Relaxed crystal structures

KLaBe4N4 (P4/nbm), relaxed in r2SCAN+rVV10:
{"group": "P4/nbm", "origin": 1, "cell": {"a": 5.582, "c": 7.949}, "sites": [["La", "2a", 0, 0, 0], ["K", "2b", 0, 0, 0.5], ["Be", "8m", 0.1277, 0.6277, 0.2311], ["N", "8m", 0.3326, 0.8326, 0.214]]}

CsLaBe4N4 (P4/nbm), relaxed in r2SCAN+rVV10:
{"group": "P4/nbm", "origin": 1, "cell": {"a": 5.591, "c": 8.761}, "sites": [["La", "2a", 0, 0, 0], ["Cs", "2b", 0, 0, 0.5], ["Be", "8m", 0.1282, 0.6282, 0.2086], ["N", "8m", 0.333, 0.833, 0.1933]]}

CsYBe4N4 (P4/nbm), relaxed in r2SCAN+rVV10:
{"group": "P4/nbm", "origin": 1, "cell": {"a": 5.535, "c": 8.393}, "sites": [["Y", "2a", 0, 0, 0], ["Cs", "2b", 0, 0, 0.5], ["Be", "8m", 0.1269, 0.6269, 0.1931], ["N", "8m", 0.3315, 0.8315, 0.1785]]}

CsAcBe4N4 (P4/nbm), relaxed in r2SCAN+rVV10:
{"group": "P4/nbm", "origin": 1, "cell": {"a": 5.619, "c": 8.988}, "sites": [["Ac", "2a", 0, 0, 0], ["Cs", "2b", 0, 0, 0.5], ["Be", "8m", 0.1287, 0.6287, 0.2173], ["N", "8m", 0.3338, 0.8338, 0.2012]]}

CsBeBN2 (Fmmm), relaxed in r2SCAN+rVV10:
{"group": "Fmmm", "cell": {"a": 7.339, "b": 7.622, "c": 10.523}, "sites": [["Cs", "8f", 0.25, 0.25, 0.25], ["B", "8g", 0.1352, 0, 0], ["N", "8g", 0.3278, 0, 0], ["N", "8h", 0, 0.1485, 0], ["Be", "8h", 0, 0.3607, 0]]}

CsBeBN2 (Pmc21), relaxed in r2SCAN+rVV10:
{"group": "Pmc2_1", "cell": {"a": 5.738, "b": 5.444, "c": 4.63}, "sites": [["Cs", "2b", 0.5, 0.2582, 0.65], ["B", "2a", 0, 0.882, -0.0466], ["Be", "2a", 0, 0.3729, -0.0319], ["N", "2a", 0, 0.8902, 0.279], ["N", "2a", 0, 0.3572, 0.3143]]}

CsBeBN2 (Cm), relaxed in r2SCAN+rVV10:
{"group": "Cm", "cell": {"a": 9.219, "b": 11.512, "c": 7.078, "beta": 130.36}, "sites": [["Cs", "2a", 0, 0, 0], ["Cs", "2a", 0.2112, 0, 0.7037], ["Cs", "2a", 0.5001, 0, 0.5042], ["Cs", "2a", 0.705, 0, 0.2059], ["Be", "4b", 0.3827, 0.2558, 0.4957], ["Be", "4b", 0.5059, 0.2334, 0.2403], ["B", "4b", 0.1351, 0.2522, 0.9861], ["B", "4b", 0.2661, 0.2604, 0.7479], ["N", "4b", 0.1079, 0.2562, 0.7562], ["N", "4b", 0.2195, 0.2832, 0.5125], ["N", "4b", 0.324, 0.2421, 0.225], ["N", "4b", 0.4668, 0.2387, 0.975]]}

CsBeBN2 (Cc), relaxed in r2SCAN+rVV10:
{"group": "Cc", "cell": {"a": 7.072, "b": 11.519, "c": 7.073, "beta": 98.97}, "sites": [["Cs", "4a", 0, 0.0044, 0], ["Cs", "4a", 0.5085, 0.008, 0.1957], ["Be", "4a", 0.8949, 0.2567, 0.3864], ["Be", "4a", 0.2742, 0.2303, 0.5104], ["B", "4a", 0.1573, 0.2568, 0.139], ["B", "4a", 0.5267, 0.2642, 0.2701], ["N", "4a", 0.3596, 0.2635, 0.1116], ["N", "4a", 0.7154, 0.2909, 0.2248], ["N", "4a", 0.1072, 0.2455, 0.3289], ["N", "4a", 0.5003, 0.2356, 0.4697]]}

CsBeBN2 (P1), relaxed in r2SCAN+rVV10:
{"group": "P1", "cell": {"a": 6.271, "b": 7.058, "c": 7.071, "alpha": 81.13, "beta": 66.43, "gamma": 84.85}, "sites": [["Cs", "1a", 0, 0, 0], ["Cs", "1a", 0.0071, 0.8165, 0.507], ["Cs", "1a", 0.9507, 0.5042, 0.9677], ["Cs", "1a", 0.9697, 0.3226, 0.4664], ["Be", "1a", 0.4331, 0.3153, 0.9979], ["Be", "1a", 0.4672, 0.6918, 0.8643], ["Be", "1a", 0.488, 0.189, 0.3557], ["Be", "1a", 0.5189, 0.8136, 0.4669], ["B", "1a", 0.4545, 0.5749, 0.238], ["B", "1a", 0.4608, 0.4446, 0.6048], ["B", "1a", 0.4909, 0.9415, 0.0943], ["B", "1a", 0.5127, 0.0734, 0.7167], ["N", "1a", 0.3959, 0.5324, 0.0702], ["N", "1a", 0.4446, 0.1303, 0.1601], ["N", "1a", 0.4551, 0.275, 0.7645], ["N", "1a", 0.4628, 0.416, 0.4014], ["N", "1a", 0.4704, 0.6357, 0.6503], ["N", "1a", 0.5135, 0.7727, 0.2431], ["N", "1a", 0.5236, 0.9145, 0.8809], ["N", "1a", 0.5556, 0.0268, 0.5111]]}

CsLaBe4N4 (P4/mbm), relaxed in r2SCAN+rVV10:
{"group": "P4/mbm", "cell": {"a": 5.571, "c": 8.839}, "sites": [["La", "2a", 0, 0, 0], ["Cs", "2b", 0, 0, 0.5], ["Be", "8k", 0.1283, 0.6283, 0.2114], ["N", "8k", 0.333, 0.833, 0.1955]]}

CsLaBe4N4 (P4/mcc), relaxed in r2SCAN+rVV10:
{"group": "P4/mcc", "cell": {"a": 5.635, "c": 8.15}, "sites": [["La", "2a", 0, 0, 0.25], ["Cs", "2c", 0.5, 0.5, 0.25], ["Be", "8m", 0.1313, 0.6255, 0], ["N", "8m", 0.3209, 0.8464, 0]]}
